Relaxed structures from a DFT study of interstitial Na in In3AlAs4 (P-43m)

They can include metastable forms and reference structures, such as a clean host or a free molecule. Learned potentials proposed many of the starting structures, and made any amorphous part.

A periodic cell (Al6As24In18Na, charge +1), relaxed in r2SCAN+rVV10:
49
Lattice="-5.9727 -5.9727 5.9727 -5.9727 5.9727 5.9727 -5.9727 0 -11.9455" pbc="T T T"
As -7.429 1.415 -7.399
In -8.963 -2.99 -6.077
Al -5.952 0.023 -5.995
In -8.973 2.99 -5.986
As -10.535 -4.561 -4.561
As -7.381 -1.413 -4.566
As -10.532 1.45 -4.557
As -4.551 1.412 -4.513
In -12.047 -2.978 -2.992
Na -8.952 -2.99 -2.987
In -2.966 -0.003 -2.98
In -8.954 0.104 -2.993
In -11.957 2.995 -2.997
As -13.366 1.41 -1.46
As -10.532 -1.407 -1.415
As -4.512 -1.416 -1.409
As -7.382 1.448 -1.417
As -10.525 4.516 -1.416
Al -11.964 0.023 0.021
Al -5.97 -0.004 0.002
In -8.946 2.987 0.009
In -8.96 -2.987 0.099
As -13.361 -1.459 1.412
As -1.436 -1.427 1.429
As -10.485 1.412 1.426
As -4.551 1.432 1.425
As -7.398 4.54 1.435
As -7.387 -1.418 1.451
In -11.933 -2.977 2.998
In -5.973 -2.996 2.988
In -14.929 -0.096 2.983
In -8.941 0.002 3.006
In -2.997 0.003 2.965
In -11.839 2.992 2.99
In -5.972 2.982 2.985
As -7.401 -4.538 4.545
As -10.508 -1.423 4.542
As -4.557 -1.413 4.52
As -7.391 1.433 4.548
As -4.547 4.543 4.534
As -13.354 1.412 4.56
In -8.972 -2.999 5.964
Al -11.924 -0.02 5.996
Al -5.975 -0.002 5.973
In -8.948 2.974 5.98
Al -5.995 5.951 5.951
As -7.431 -1.419 7.38
As -10.517 1.436 7.403
In -8.977 -0.003 8.949

A periodic cell (Al6As24In18Na, charge -1), relaxed in r2SCAN+rVV10:
49
Lattice="-5.9727 -5.9727 5.9727 -5.9727 5.9727 5.9727 -5.9727 0 -11.9455" pbc="T T T"
As -7.391 1.422 -7.408
As -10.53 4.536 -7.353
In -9.085 -2.772 -6.246
In -8.933 2.983 -5.966
Al -6.038 -0.04 -5.931
Al -11.929 5.969 -5.943
As -10.423 -4.559 -4.617
As -10.491 1.4 -4.554
As -4.564 1.426 -4.567
As -7.377 -1.536 -4.525
As -13.321 4.535 -4.475
In -11.924 -3.084 -3.092
In -14.944 -0.053 -2.97
In -8.928 -0.063 -3.014
In -2.958 0.078 -2.994
In -11.954 2.877 -2.968
In -5.613 -2.791 -2.789
As -10.458 -1.604 -1.543
As -7.411 1.433 -1.457
As -13.38 1.353 -1.406
As -10.63 4.391 -1.302
As -4.364 -1.138 -1.152
Al -11.8 -0.135 -0.153
In -8.908 -3.104 -0.082
In -8.958 2.899 0.048
Al -6.016 0.095 0.085
As -7.442 -1.465 1.371
As -13.383 -1.385 1.417
As -10.541 1.339 1.403
As -7.439 4.551 1.436
As -4.57 1.527 1.461
Na -13.437 1.591 1.539
In -11.966 -2.972 2.95
In -6.006 -2.982 2.944
In -2.981 0.063 2.925
In -8.969 -0.049 2.963
In -5.993 3.043 3.029
In -15.098 -0.146 3.145
As -4.739 -1.219 4.377
As -13.299 1.389 4.444
As -10.536 -1.443 4.53
As -7.482 1.468 4.533
As -7.361 -4.525 4.56
In -8.974 -2.978 5.938
Al -11.963 -0.012 5.964
Al -6.061 0.069 5.975
In -8.941 3.025 6.046
As -7.415 -1.448 7.393
As -10.515 1.41 7.411

A periodic cell (Al6As24In18Na, atomic moments summing to 0.5 μB), relaxed in r2SCAN+rVV10:
49
Lattice="-5.9727 -5.9727 5.9727 -5.9727 5.9727 5.9727 -5.9727 0 -11.9455" pbc="T T T"
As -7.393 1.428 -7.405
As -10.52 4.534 -7.372
In -9.084 -2.819 -6.184
In -8.944 2.983 -5.97
Al -6.022 -0.013 -5.937
As -10.443 -4.556 -4.588
As -10.498 1.411 -4.552
As -4.557 1.43 -4.555
As -7.39 -1.507 -4.532
As -13.335 4.547 -4.506
In -11.932 -3.05 -3.056
In -8.935 -0.027 -3.013
In -2.948 0.063 -3.005
In -11.961 2.914 -2.987
In -5.713 -2.831 -2.824
As -10.462 -1.541 -1.515
As -7.399 1.429 -1.459
As -13.397 1.388 -1.417
As -4.41 -1.245 -1.256
As -10.613 4.418 -1.317
Al -11.83 -0.101 -0.121
In -8.924 -3.065 -0.046
Al -17.897 -0.004 0.013
In -8.936 2.922 0.035
Al -6.009 0.06 0.054
As -7.432 -1.451 1.391
As -13.381 -1.397 1.419
As -10.53 1.383 1.429
As -4.562 1.484 1.443
As -7.416 4.548 1.429
Na -13.453 1.575 1.541
In -6.009 -2.999 2.948
In -2.973 0.053 2.939
In -11.954 -2.97 2.962
In -8.966 -0.036 2.979
In -5.978 3.022 3.01
In -15.075 -0.155 3.119
As -4.678 -1.285 4.416
As -10.529 -1.44 4.536
As -13.333 1.401 4.466
As -7.445 1.451 4.528
As -7.375 -4.534 4.564
In -8.969 -2.981 5.953
Al -11.956 -0.008 5.959
Al -6.037 0.045 5.986
In -8.93 2.997 6.03
As -7.412 -1.447 7.401
As -10.516 1.414 7.401
In -8.977 -0.039 8.964

A periodic cell (Al6As24In18Na, charge +1), relaxed in r2SCAN+rVV10:
49
Lattice="-5.9727 -5.9727 5.9727 -5.9727 5.9727 5.9727 -5.9727 0 -11.9455" pbc="T T T"
As -7.4 1.43 -7.397
In -9.107 -2.854 -6.133
In -8.962 2.991 -5.982
Al -6.007 0.006 -5.935
As -10.469 -4.558 -4.549
As -7.406 -1.484 -4.541
As -10.506 1.426 -4.55
As -4.545 1.429 -4.541
As -13.348 4.55 -4.532
In -11.953 -3.023 -3.023
In -8.938 0.002 -3.013
In -2.939 0.042 -3.008
In -11.969 2.942 -2.997
In -5.808 -2.849 -2.846
As -10.457 -1.501 -1.5
As -7.399 1.43 -1.451
As -13.402 1.415 -1.419
As -4.431 -1.322 -1.329
As -10.611 4.434 -1.321
Al -11.855 -0.104 -0.097
In -8.936 -3.032 -0.013
Al -17.894 -0.002 -0.001
Al -5.994 0.034 0.025
In -8.93 2.943 0.037
As -13.383 -1.427 1.434
As -7.423 -1.432 1.407
As -10.529 1.417 1.448
As -4.546 1.459 1.425
As -7.393 4.547 1.421
Na -13.462 1.521 1.518
In -6.003 -3.004 2.943
In -2.962 0.044 2.945
In -11.934 -2.976 2.985
In -8.964 -0.017 2.989
In -5.972 2.998 2.987
In -15.065 -0.165 3.122
As -4.641 -1.323 4.429
As -10.512 -1.433 4.541
As -13.359 1.414 4.492
As -7.413 1.437 4.522
As -4.544 4.538 4.54
As -7.379 -4.532 4.557
In -8.958 -2.981 5.961
Al -11.94 -0.001 5.954
Al -6.008 0.03 5.987
In -8.92 2.969 6.006
As -7.404 -1.436 7.401
As -10.512 1.422 7.395
In -8.97 -0.018 8.953

A periodic cell (Al12As48In36Na, charge +1), relaxed in r2SCAN+rVV10:
97
Lattice="5.9727 11.9455 5.9727 5.9727 5.9727 -11.9455 -5.9727 11.9455 -5.9727" pbc="T T T"
As 1.412 16.46 -13.359
In 2.994 14.918 -11.937
Al -0.001 17.916 -11.947
In 2.988 20.905 -11.833
As 4.516 10.535 -10.536
As 1.425 13.371 -10.521
As -1.427 16.492 -10.522
As 4.541 16.49 -10.517
As 1.41 19.328 -10.489
As 4.562 22.482 -10.489
In 0 8.962 -8.962
In 5.862 8.961 -8.96
In 2.974 11.957 -8.954
In 0.011 14.942 -8.974
In 5.969 14.946 -8.953
In 5.96 26.863 -8.965
In 2.995 17.913 -8.948
In 5.981 20.899 -8.947
In 2.977 23.899 -8.945
As 4.515 7.386 -7.384
As 1.425 10.519 -7.402
As 7.385 10.537 -7.384
As -1.409 13.359 -7.432
As 4.547 13.376 -7.407
As 1.431 16.487 -7.401
As 7.402 16.496 -7.4
As 4.547 19.346 -7.399
As 1.427 22.461 -7.395
As 7.401 22.467 -7.402
As 4.541 25.319 -7.395
In -2.986 14.931 -6.085
In 2.985 2.989 -5.974
In 2.974 8.968 -5.964
Al 0.001 11.944 -5.975
Al 5.956 11.967 -5.952
In 3.001 14.938 -5.981
In 8.951 14.943 -5.965
Al 0.023 17.94 -5.991
Al 5.975 17.919 -5.972
In 2.99 20.904 -5.976
In 8.947 20.897 -5.983
Al 5.971 23.888 -5.975
As -1.411 10.488 -4.563
As -4.563 13.356 -4.564
As 1.457 13.356 -4.563
As -1.409 16.508 -4.563
As 4.548 22.459 -4.551
As 1.426 7.399 -4.549
As 4.547 10.514 -4.544
As 7.403 13.377 -4.54
As 4.552 16.488 -4.548
As 10.515 16.491 -4.54
As 7.398 19.348 -4.544
As 1.435 19.35 -4.543
In 2.994 5.984 -3.001
In 0.01 8.946 -2.98
In 5.967 8.966 -2.974
In -2.985 11.835 -2.987
In 3.001 11.941 -2.98
Na -2.983 14.93 -2.985
In 0.115 14.933 -2.986
In 5.972 14.933 -2.984
In 3.004 17.926 -2.997
In 8.943 17.91 -2.991
In 0.009 20.917 -2.997
In 2.984 23.883 -3.005
As 1.413 4.561 -1.458
As -1.428 7.397 -1.43
As 4.541 7.403 -1.428
As 1.431 10.517 -1.434
As -1.407 13.356 -1.408
As 4.55 13.373 -1.428
As 1.459 16.509 -1.412
As 7.397 16.486 -1.427
As 4.552 19.346 -1.433
As -1.409 19.377 -1.41
As 1.435 22.464 -1.432
Al -0.001 5.973 -0.003
In 2.995 8.972 -0.006
Al 0.025 11.925 0.022
Al 5.976 11.947 0
In 3.001 14.925 0.007
Al 0.004 17.92 0.002
Al 5.973 17.915 -0.004
In 2.982 20.89 -0.014
As 1.411 7.43 1.409
As 4.547 10.523 1.427
As 1.432 13.378 1.431
As 7.402 13.376 1.425
As 4.546 16.494 1.426
As 1.43 19.345 1.428
In 2.989 6.087 2.985
In 2.987 11.945 2.985
In 5.964 14.925 2.972
In 2.987 17.915 2.984
As 4.541 13.376 4.54
Al 5.952 11.924 5.95

A periodic cell (Al6As24In18Na, charge +1), relaxed in r2SCAN+rVV10:
49
Lattice="-5.9727 -5.9727 5.9727 -5.9727 5.9727 5.9727 -5.9727 0 -11.9455" pbc="T T T"
As -7.393 -1.401 -10.493
As -10.512 -1.386 -7.387
As -7.425 1.453 -7.421
In -8.975 -2.971 -5.984
Al -11.952 0.019 -5.956
Al -6.012 0.022 -5.993
In -8.974 2.988 -5.979
As -10.544 -4.505 -4.561
As -7.446 -1.39 -4.565
As -4.599 1.444 -4.546
As -10.529 1.45 -4.542
In -5.992 -2.943 -3.067
In -2.947 0.085 -3.057
In -11.972 -2.968 -2.996
In -8.987 0.022 -2.989
In -11.95 2.992 -2.983
In -14.888 -0.04 -2.925
As -4.496 -1.343 -1.485
As -10.559 -1.394 -1.45
As -13.377 1.457 -1.418
As -7.436 1.459 -1.446
As -10.545 4.562 -1.427
In -9.062 -2.969 -0.016
Na -5.973 -2.956 0.001
Al -11.972 0.015 0.006
Al -6.011 0.075 -0.001
In -8.98 3.015 -0.018
As -13.397 -1.421 1.419
As -4.559 1.45 1.435
As -10.53 1.454 1.408
As -7.414 4.534 1.431
As -7.494 -1.362 1.487
In -15.01 -0.026 2.924
In -11.98 -2.962 2.982
In -2.999 0.021 2.977
In -9.041 0.08 3.05
In -5.97 3.004 2.993
In -5.987 -2.952 3.065
As -10.542 -1.434 4.546
As -13.442 1.402 4.484
As -7.39 1.441 4.54
As -7.423 -4.528 4.56
As -4.562 4.554 4.559
Al -5.985 -5.955 5.978
In -8.984 -2.975 5.977
Al -11.964 -0.032 5.98
In -8.892 3.013 5.974
As -7.419 -1.422 7.388
As -10.474 1.4 7.464

A periodic cell (Al6As24In18Na, charge +1), relaxed in HSE06:
49
Lattice="-5.9727 -5.9727 5.9727 -5.9727 5.9727 5.9727 -5.9727 0 -11.9455" pbc="T T T"
As -7.429 1.415 -7.399
In -8.963 -2.99 -6.077
Al -5.952 0.023 -5.995
In -8.973 2.99 -5.986
As -10.535 -4.561 -4.561
As -7.381 -1.413 -4.566
As -10.532 1.45 -4.557
As -4.551 1.412 -4.513
In -12.047 -2.978 -2.992
Na -8.952 -2.99 -2.987
In -2.966 -0.003 -2.98
In -8.954 0.104 -2.993
In -11.957 2.995 -2.997
As -13.366 1.41 -1.46
As -10.532 -1.407 -1.415
As -4.512 -1.416 -1.409
As -7.382 1.448 -1.417
As -10.525 4.516 -1.416
Al -11.964 0.023 0.021
Al -5.97 -0.004 0.002
In -8.946 2.987 0.009
In -8.96 -2.987 0.099
As -13.361 -1.459 1.412
As -1.436 -1.427 1.429
As -10.485 1.412 1.426
As -4.551 1.432 1.425
As -7.398 4.54 1.435
As -7.387 -1.418 1.451
In -11.933 -2.977 2.998
In -5.973 -2.996 2.988
In -14.929 -0.096 2.983
In -8.941 0.002 3.006
In -2.997 0.003 2.965
In -11.839 2.992 2.99
In -5.972 2.982 2.985
As -7.401 -4.538 4.545
As -10.508 -1.423 4.542
As -4.557 -1.413 4.52
As -7.391 1.433 4.548
As -4.547 4.543 4.534
As -13.354 1.412 4.56
In -8.972 -2.999 5.964
Al -11.924 -0.02 5.996
Al -5.975 -0.002 5.973
In -8.948 2.974 5.98
Al -5.995 5.951 5.951
As -7.431 -1.419 7.38
As -10.517 1.436 7.403
In -8.977 -0.003 8.949

A periodic cell (Al6As24In18Na, net moment 1 μB), relaxed in HSE06:
49
Lattice="-5.9727 -5.9727 5.9727 -5.9727 5.9727 5.9727 -5.9727 0 -11.9455" pbc="T T T"
As -7.397 -1.42 -10.51
As -7.436 1.401 -7.409
As -10.515 4.539 -7.399
In -8.947 -2.984 -6.082
Al -5.959 0.028 -5.996
In -8.965 2.973 -5.983
As -10.534 -4.553 -4.57
As -7.385 -1.401 -4.559
As -10.544 1.451 -4.564
As -4.554 1.409 -4.512
In -12.038 -2.99 -2.978
Na -8.954 -2.976 -2.99
In -2.974 -0.014 -2.978
In -8.951 0.141 -2.993
In -11.954 2.987 -2.993
In -5.969 2.985 -2.979
As -13.371 1.407 -1.464
As -10.527 -1.392 -1.417
As -4.522 -1.424 -1.402
As -7.374 1.449 -1.402
As -10.527 4.509 -1.41
Al -11.959 0.035 0.017
Al -5.96 -0.01 0.016
In -8.952 2.97 0.012
In -8.968 -2.996 0.095
As -13.364 -1.455 1.412
As -7.386 -1.432 1.443
As -10.476 1.394 1.433
As -4.547 1.45 1.426
As -7.409 4.546 1.427
In -5.969 -2.99 2.986
In -14.936 -0.091 2.988
In -8.932 -0.018 3.013
In -3.011 -0.012 2.96
In -11.831 2.984 2.975
In -5.969 3.01 2.979
As -7.406 -4.541 4.532
As -10.523 -1.424 4.539
As -4.565 -1.417 4.53
As -7.395 1.453 4.541
As -13.351 1.419 4.561
In -8.968 -2.984 5.946
Al -5.994 5.959 5.945
Al -11.922 -0.008 5.999
Al -5.991 -0.006 5.964
In -8.949 2.991 5.991
As -7.422 -1.438 7.379
As -10.503 1.431 7.412
In -8.97 -0.03 8.948

A periodic cell (Al6As24In18Na, charge -1), relaxed in HSE06:
49
Lattice="-5.9727 -5.9727 5.9727 -5.9727 5.9727 5.9727 -5.9727 0 -11.9455" pbc="T T T"
As -7.395 1.426 -7.411
As -10.524 4.536 -7.355
In -9.082 -2.776 -6.232
In -8.935 2.982 -5.963
Al -6.036 -0.035 -5.933
Al -11.931 5.969 -5.947
As -10.424 -4.564 -4.615
As -10.494 1.405 -4.555
As -4.56 1.426 -4.562
As -7.378 -1.529 -4.525
As -13.323 4.532 -4.476
In -11.924 -3.085 -3.092
In -8.929 -0.056 -3.016
In -2.96 0.071 -2.99
In -11.953 2.882 -2.967
In -5.606 -2.791 -2.792
As -10.455 -1.605 -1.548
As -7.409 1.434 -1.458
As -13.385 1.358 -1.412
As -10.623 4.395 -1.308
As -4.364 -1.137 -1.145
Al -11.802 -0.134 -0.158
In -8.91 -3.103 -0.079
In -8.959 2.897 0.044
Al -6.013 0.099 0.091
As -7.444 -1.466 1.374
As -13.38 -1.388 1.417
As -10.539 1.333 1.395
As -7.444 4.545 1.437
As -4.567 1.531 1.47
Na -13.429 1.592 1.539
In -6.011 -2.981 2.942
In -2.98 0.059 2.927
In -11.965 -2.975 2.95
In -8.97 -0.046 2.963
In -5.996 3.045 3.031
In -15.088 -0.145 3.141
As -4.73 -1.232 4.382
As -13.304 1.392 4.446
As -10.536 -1.441 4.526
As -7.481 1.468 4.534
As -7.368 -4.522 4.557
In -8.977 -2.977 5.939
Al -11.968 -0.013 5.965
Al -6.061 0.063 5.974
In -8.941 3.024 6.046
As -7.418 -1.453 7.395
As -10.517 1.415 7.41
In -8.973 -0.049 8.97

A periodic cell (Al6As24In18Na, net moment 1 μB), relaxed in HSE06:
49
Lattice="-5.9727 -5.9727 5.9727 -5.9727 5.9727 5.9727 -5.9727 0 -11.9455" pbc="T T T"
As -7.396 1.427 -7.407
As -10.524 4.534 -7.379
In -9.085 -2.829 -6.175
In -8.949 2.983 -5.977
Al -6.016 -0.014 -5.938
As -10.456 -4.558 -4.58
As -10.501 1.418 -4.551
As -4.549 1.427 -4.551
As -7.398 -1.496 -4.532
As -13.338 4.544 -4.508
In -11.936 -3.047 -3.05
In -8.94 -0.023 -3.008
In -2.952 0.051 -2.997
In -11.959 2.92 -2.986
In -5.719 -2.836 -2.828
As -10.466 -1.538 -1.515
As -7.401 1.431 -1.452
As -13.395 1.391 -1.427
As -4.419 -1.252 -1.257
As -10.604 4.423 -1.326
Al -11.835 -0.1 -0.12
In -8.93 -3.057 -0.045
Al -17.903 -0.002 0.006
In -8.941 2.923 0.036
Al -5.999 0.064 0.058
As -13.378 -1.413 1.422
As -7.431 -1.448 1.392
As -10.523 1.379 1.424
As -4.553 1.491 1.45
As -7.418 4.548 1.429
Na -13.451 1.568 1.539
In -6.002 -2.99 2.944
In -2.972 0.046 2.941
In -11.946 -2.978 2.968
In -8.964 -0.037 2.981
In -5.983 3.021 3.007
In -15.07 -0.155 3.118
As -4.667 -1.296 4.423
As -10.523 -1.441 4.536
As -13.34 1.404 4.478
As -7.446 1.454 4.53
As -7.375 -4.525 4.55
In -8.966 -2.982 5.951
Al -11.952 -0.007 5.961
Al -6.032 0.044 5.979
In -8.933 2.999 6.025
As -7.411 -1.446 7.398
As -10.512 1.42 7.403
In -8.977 -0.041 8.961

A periodic cell (Al6As24In18Na, charge +1), relaxed in DD-RSH-CAM:
49
Lattice="-5.9727 -5.9727 5.9727 -5.9727 5.9727 5.9727 -5.9727 0 -11.9455" pbc="T T T"
As -7.429 1.415 -7.399
In -8.963 -2.99 -6.077
Al -5.952 0.023 -5.995
In -8.973 2.99 -5.986
As -10.535 -4.561 -4.561
As -7.381 -1.413 -4.566
As -10.532 1.45 -4.557
As -4.551 1.412 -4.513
In -12.047 -2.978 -2.992
Na -8.952 -2.99 -2.987
In -2.966 -0.003 -2.98
In -8.954 0.104 -2.993
In -11.957 2.995 -2.997
As -13.366 1.41 -1.46
As -10.532 -1.407 -1.415
As -4.512 -1.416 -1.409
As -7.382 1.448 -1.417
As -10.525 4.516 -1.416
Al -11.964 0.023 0.021
Al -5.97 -0.004 0.002
In -8.946 2.987 0.009
In -8.96 -2.987 0.099
As -13.361 -1.459 1.412
As -1.436 -1.427 1.429
As -10.485 1.412 1.426
As -4.551 1.432 1.425
As -7.398 4.54 1.435
As -7.387 -1.418 1.451
In -11.933 -2.977 2.998
In -5.973 -2.996 2.988
In -14.929 -0.096 2.983
In -8.941 0.002 3.006
In -2.997 0.003 2.965
In -11.839 2.992 2.99
In -5.972 2.982 2.985
As -7.401 -4.538 4.545
As -10.508 -1.423 4.542
As -4.557 -1.413 4.52
As -7.391 1.433 4.548
As -4.547 4.543 4.534
As -13.354 1.412 4.56
In -8.972 -2.999 5.964
Al -11.924 -0.02 5.996
Al -5.975 -0.002 5.973
In -8.948 2.974 5.98
Al -5.995 5.951 5.951
As -7.431 -1.419 7.38
As -10.517 1.436 7.403
In -8.977 -0.003 8.949

A periodic cell (Al6As24In18Na, net moment 1 μB), relaxed in DD-RSH-CAM:
49
Lattice="-5.9727 -5.9727 5.9727 -5.9727 5.9727 5.9727 -5.9727 0 -11.9455" pbc="T T T"
As -7.396 -1.425 -10.513
As -7.435 1.4 -7.405
As -10.522 4.542 -7.393
In -8.945 -2.985 -6.078
Al -5.958 0.031 -5.995
In -8.963 2.977 -5.982
As -10.538 -4.551 -4.568
As -7.378 -1.402 -4.559
As -10.544 1.449 -4.567
As -4.554 1.405 -4.51
In -12.041 -2.99 -2.977
Na -8.954 -2.976 -2.989
In -2.967 -0.015 -2.977
In -8.952 0.138 -2.992
In -11.949 2.988 -2.991
In -5.97 2.981 -2.981
As -13.371 1.405 -1.468
As -10.53 -1.395 -1.415
As -4.529 -1.419 -1.406
As -7.372 1.446 -1.401
As -10.526 4.516 -1.407
Al -11.964 0.036 0.013
Al -5.961 -0.009 0.017
In -8.952 2.968 0.011
In -8.969 -3.003 0.095
As -13.361 -1.451 1.411
As -7.391 -1.426 1.441
As -10.482 1.393 1.428
As -4.55 1.445 1.425
As -7.404 4.548 1.42
In -5.971 -2.985 2.983
In -14.935 -0.086 2.986
In -8.934 -0.013 3.016
In -3.009 -0.016 2.959
In -11.834 2.976 2.978
In -5.97 3.012 2.978
As -7.4 -4.537 4.537
As -10.525 -1.424 4.541
As -4.564 -1.417 4.532
As -7.389 1.45 4.544
As -13.35 1.417 4.563
In -8.969 -2.981 5.951
Al -11.919 -0.007 5.998
Al -5.987 -0.007 5.963
In -8.95 2.993 5.983
Al -5.997 5.957 5.95
As -7.416 -1.431 7.377
As -10.504 1.433 7.409
In -8.974 -0.036 8.948

A periodic cell (Al6As24In18Na, charge -1), relaxed in DD-RSH-CAM:
49
Lattice="-5.9727 -5.9727 5.9727 -5.9727 5.9727 5.9727 -5.9727 0 -11.9455" pbc="T T T"
As -7.391 1.422 -7.408
As -10.53 4.536 -7.353
In -9.085 -2.772 -6.246
In -8.933 2.983 -5.966
Al -6.038 -0.04 -5.931
Al -11.929 5.969 -5.943
As -10.423 -4.559 -4.617
As -10.491 1.4 -4.554
As -4.564 1.426 -4.567
As -7.377 -1.536 -4.525
As -13.321 4.535 -4.475
In -11.924 -3.084 -3.092
In -14.944 -0.053 -2.97
In -8.928 -0.063 -3.014
In -2.958 0.078 -2.994
In -11.954 2.877 -2.968
In -5.613 -2.791 -2.789
As -10.458 -1.604 -1.543
As -7.411 1.433 -1.457
As -13.38 1.353 -1.406
As -10.63 4.391 -1.302
As -4.364 -1.138 -1.152
Al -11.8 -0.135 -0.153
In -8.908 -3.104 -0.082
In -8.958 2.899 0.048
Al -6.016 0.095 0.085
As -7.442 -1.465 1.371
As -13.383 -1.385 1.417
As -10.541 1.339 1.403
As -7.439 4.551 1.436
As -4.57 1.527 1.461
Na -13.437 1.591 1.539
In -11.966 -2.972 2.95
In -6.006 -2.982 2.944
In -2.981 0.063 2.925
In -8.969 -0.049 2.963
In -5.993 3.043 3.029
In -15.098 -0.146 3.145
As -4.739 -1.219 4.377
As -13.299 1.389 4.444
As -10.536 -1.443 4.53
As -7.482 1.468 4.533
As -7.361 -4.525 4.56
In -8.974 -2.978 5.938
Al -11.963 -0.012 5.964
Al -6.061 0.069 5.975
In -8.941 3.025 6.046
As -7.415 -1.448 7.393
As -10.515 1.41 7.411

A periodic cell (Al6As24In18Na, net moment 1 μB), relaxed in DD-RSH-CAM:
49
Lattice="-5.9727 -5.9727 5.9727 -5.9727 5.9727 5.9727 -5.9727 0 -11.9455" pbc="T T T"
As -7.393 1.423 -7.402
As -10.526 4.535 -7.376
In -9.085 -2.829 -6.177
In -8.946 2.984 -5.975
Al -6.018 -0.016 -5.936
As -10.453 -4.558 -4.583
As -10.502 1.414 -4.555
As -4.554 1.424 -4.553
As -7.392 -1.502 -4.53
As -13.333 4.546 -4.512
In -11.933 -3.049 -3.048
In -8.939 -0.023 -3.009
In -2.949 0.054 -3
In -11.959 2.917 -2.986
In -5.717 -2.841 -2.828
As -10.466 -1.536 -1.51
As -7.399 1.427 -1.451
As -13.396 1.391 -1.423
As -4.424 -1.25 -1.261
As -10.611 4.42 -1.32
Al -11.836 -0.096 -0.121
In -8.929 -3.063 -0.046
Al -17.9 -0.002 0.007
In -8.939 2.921 0.036
Al -6.001 0.063 0.058
As -13.376 -1.405 1.421
As -7.432 -1.446 1.389
As -10.529 1.381 1.425
As -4.556 1.488 1.445
As -7.415 4.552 1.423
Na -13.453 1.567 1.538
In -6.003 -2.989 2.946
In -2.971 0.044 2.94
In -11.949 -2.978 2.966
In -8.965 -0.036 2.983
In -5.982 3.024 3.004
In -15.074 -0.154 3.121
As -4.671 -1.289 4.426
As -10.527 -1.439 4.538
As -13.335 1.404 4.473
As -7.443 1.455 4.53
As -7.371 -4.528 4.556
In -8.966 -2.979 5.952
Al -11.95 -0.004 5.958
Al -6.035 0.045 5.981
In -8.934 3 6.024
As -7.406 -1.444 7.4
As -10.516 1.418 7.401
In -8.978 -0.042 8.962
